Relaxed structures from a DFT study of the reaction O-H* + O-Hf(NEt2)3* → (O)2Hf(NEt2)2* + HNEt2 (later ligand exchange; following O-H* + Hf(NEt2)4 → O-Hf(NEt2)3* + HNEt2; the grafted Hf is bonded to one O of the surface) on amorphous SiO2 with 4.1 OH per nm²

They can include metastable forms and reference structures, such as a clean host or a free molecule. Learned potentials proposed many of the starting structures, and made any amorphous part.

A slab (C8H30HfN2O60Si29), relaxed in r2SCAN+rVV10 with the first 34 atoms held:
130
Lattice="12.0481 0 0 -0.1842 12.0409 0 0 0 30" pbc="T T F"
H 6.495 8.504 6
H 1.397 2.37 6.221
H 5.891 4.253 6.189
H 11.44 11.547 6.236
O 0.269 11.59 6.618
O 0.771 2.226 6.933
O 8.161 3.645 7.092
H 10.634 4.226 7.212
Si 6.606 3.958 7.436
Si 6.571 8.685 7.449
Si 0.771 0.764 7.654
O 7.192 10.182 7.744
H 2.94 4.14 7.884
Si 9.444 3.98 8.027
O 5.941 2.668 8.148
O 7.549 7.546 8.092
O 5.076 8.57 8.086
O 2.237 0.405 8.21
O 6.488 5.182 8.481
O 9.145 0.083 8.704
O 11.695 0.874 8.784
O 9.067 5.368 8.81
O 3.884 10.753 8.875
O 9.703 2.679 8.951
Si 7.654 6.183 8.968
Si 7.948 10.878 9
Si 3.326 0.06 9.346
Si 10.2 1.178 9.301
Si 4.285 9.267 9.312
O 8.806 9.659 9.647
O 2.968 8.441 9.835
O 6.863 11.426 10.101
O 5.329 9.28 10.562
O 2.308 11.819 10.685
Si 3.029 4.288 9.322
O 3.039 5.886 9.437
O 4.47 1.163 9.66
Si 5.366 2.51 9.663
O 4.394 3.746 9.993
O 1.823 3.564 10.131
O 7.331 6.4 10.543
Si 2.86 7.01 10.55
O 6.539 2.611 10.786
O 10.361 1.105 10.904
O 1.403 6.757 11.22
Si 9.175 9.486 11.222
O 11.759 3.279 11.541
O 10.64 10.051 11.535
O 4.132 7.021 11.569
O 9.05 3.199 11.719
Si 1.33 3.292 11.651
O 9.026 7.956 11.656
Si 7.089 11.499 11.71
Si 10.46 2.394 11.889
Si 4.98 8.38 11.91
O 7.972 0.866 12.042
Si 7.628 2.443 11.972
Si 7.703 7.07 11.965
Si 1.994 0.262 12.14
O 8.124 10.339 12.107
O 1.963 1.898 12.22
O 0.307 11.801 12.38
O 6.418 7.946 12.494
O 1.761 4.556 12.603
Si 1.18 6.085 12.681
O 5.826 11.383 12.724
O 4.011 9.226 12.887
Si 11.384 10.612 12.85
O 8.077 6.071 13.172
O 11.715 6.035 13.269
O 2.718 11.561 13.261
O 10.681 1.91 13.41
O 0.154 9.346 13.429
O 7.152 2.816 13.473
O 1.915 7.175 13.652
O 10.354 11.303 13.925
Si 3.337 10.229 13.964
Si 1.091 8.405 14.36
Si 5.87 11.395 14.377
Si 10.28 0.781 14.48
Si 8.416 6.627 14.686
O 8.571 8.233 14.669
H 7.806 8.828 14.719
O 8.71 0.979 14.831
Si 7.369 1.934 14.842
H 7.97 10.872 14.846
O 6.148 0.868 14.911
H 3.913 2.644 14.854
Si 11.449 6.196 14.892
O 2.249 9.423 14.877
O 7.094 10.477 14.934
O 4.514 10.737 14.939
O 9.876 6.068 15.141
H 2.415 3.471 15.304
H 3.271 5.483 15.307
O 0.073 7.625 15.368
H 11.911 4.136 15.644
C 3.196 2.8 15.664
O 0.185 5.039 15.719
O 7.317 6.081 15.711
O 11.219 1.093 15.766
H 2.731 1.839 15.898
H 4.534 6.536 15.904
O 7.364 2.908 16.092
C 3.839 5.745 16.208
H 11.19 0.504 16.521
N 4.632 4.601 16.657
Hf 6.628 4.605 16.794
C 3.891 3.365 16.9
H 2.368 7.171 16.895
H 4.601 2.615 17.279
C 2.893 6.29 17.27
H 9.063 4.883 17.486
H 2.132 5.559 17.546
H 3.156 3.51 17.703
H 3.445 6.579 18.167
H 9.088 2.585 18.479
C 8.798 4.724 18.546
N 7.34 4.717 18.68
H 10.564 3.505 18.826
C 9.489 3.447 19.015
H 9.216 5.597 19.07
H 4.864 4.083 19.65
H 5.053 5.836 19.68
H 9.348 3.286 20.084
C 6.883 4.753 20.053
C 5.378 4.907 20.151
H 7.184 3.84 20.586
H 7.373 5.588 20.578
H 5.062 4.921 21.195

A slab (C8H30HfN2O60Si29), relaxed in r2SCAN+rVV10 with the first 34 atoms held:
130
Lattice="12.0481 0 0 -0.1842 12.0409 0 0 0 30" pbc="T T F"
H 6.495 8.504 6
H 1.397 2.37 6.221
H 5.891 4.253 6.189
H 11.44 11.547 6.236
O 0.269 11.59 6.618
O 0.771 2.226 6.933
O 8.161 3.645 7.092
H 10.634 4.226 7.212
Si 6.606 3.958 7.436
Si 6.571 8.685 7.449
Si 0.771 0.764 7.654
O 7.192 10.182 7.744
H 2.94 4.14 7.884
Si 9.444 3.98 8.027
O 5.941 2.668 8.148
O 7.549 7.546 8.092
O 5.076 8.57 8.086
O 2.237 0.405 8.21
O 6.488 5.182 8.481
O 9.145 0.083 8.704
O 11.695 0.874 8.784
O 9.067 5.368 8.81
O 3.884 10.753 8.875
O 9.703 2.679 8.951
Si 7.654 6.183 8.968
Si 7.948 10.878 9
Si 3.326 0.06 9.346
Si 10.2 1.178 9.301
Si 4.285 9.267 9.312
O 8.806 9.659 9.647
O 2.968 8.441 9.835
O 6.863 11.426 10.101
O 5.329 9.28 10.562
O 2.308 11.819 10.685
Si 3.017 4.302 9.33
O 3.034 5.898 9.459
O 4.472 1.161 9.659
Si 5.362 2.513 9.663
O 4.38 3.741 9.991
O 1.801 3.619 10.159
O 7.314 6.456 10.521
Si 2.858 7.022 10.574
O 6.534 2.614 10.79
O 10.352 1.105 10.902
Si 9.185 9.473 11.217
O 1.414 6.785 11.272
O 10.661 10.031 11.478
O 11.727 3.289 11.552
O 4.135 7.035 11.588
Si 1.295 3.328 11.673
O 9.01 7.964 11.737
Si 7.095 11.492 11.707
O 9.035 3.175 11.778
Si 10.453 2.371 11.919
Si 4.978 8.398 11.921
O 7.975 0.854 12.029
Si 7.606 2.425 11.989
Si 7.674 7.067 11.967
Si 2.004 0.301 12.13
O 8.147 10.341 12.112
O 1.963 1.935 12.209
O 0.313 11.836 12.337
O 6.414 7.955 12.519
O 1.685 4.585 12.658
Si 1.161 6.134 12.741
O 5.853 11.352 12.734
Si 11.429 10.608 12.773
O 3.997 9.264 12.869
O 7.998 5.93 13.046
O 11.692 6.182 13.317
O 0.278 9.364 13.273
O 2.741 11.625 13.258
O 10.746 1.819 13.399
O 7.067 2.734 13.487
O 1.938 7.192 13.72
O 10.379 11.218 13.872
Si 3.363 10.29 13.953
H 7.842 10.13 14.247
Si 1.147 8.494 14.33
Si 5.941 11.291 14.389
Si 10.305 0.692 14.457
Si 8.543 5.76 14.564
O 9.35 4.336 14.698
O 8.752 0.981 14.788
Si 7.374 1.842 14.839
H 3.895 2.31 14.761
Si 11.275 6.556 14.876
O 9.691 6.885 14.856
O 2.27 9.513 14.876
O 7.142 10.334 14.876
O 4.54 10.73 14.949
O 6.203 0.748 14.982
H 2.329 2.981 15.245
H 2.938 5.081 15.153
H 8.928 3.713 15.307
O 0.066 7.874 15.368
H 4.197 6.253 15.465
C 3.202 2.429 15.596
O 7.339 5.846 15.622
H 11.233 4.547 15.715
O 11.23 0.931 15.768
H 2.867 1.437 15.904
O 11.713 5.367 15.885
C 3.595 5.469 15.938
O 7.39 2.843 16.088
H 11.282 0.234 16.423
N 4.497 4.42 16.401
Hf 6.456 4.485 16.735
H 2.105 6.851 16.693
C 3.881 3.143 16.76
C 2.768 6.071 17.068
H 4.672 2.483 17.158
H 2.134 5.323 17.545
H 3.168 3.274 17.586
H 9.208 4.042 17.72
H 9.019 5.815 17.687
H 3.423 6.509 17.826
C 9.151 4.946 18.337
N 6.725 4.677 18.739
H 10.119 5.053 18.826
H 4.69 4.734 19.182
C 8.033 4.838 19.361
C 5.639 4.633 19.715
H 5.522 2.479 19.905
H 8.249 3.993 20.028
H 8.029 5.74 19.992
H 5.715 5.505 20.382
C 5.602 3.356 20.552
H 6.497 3.242 21.165
H 4.741 3.368 21.223
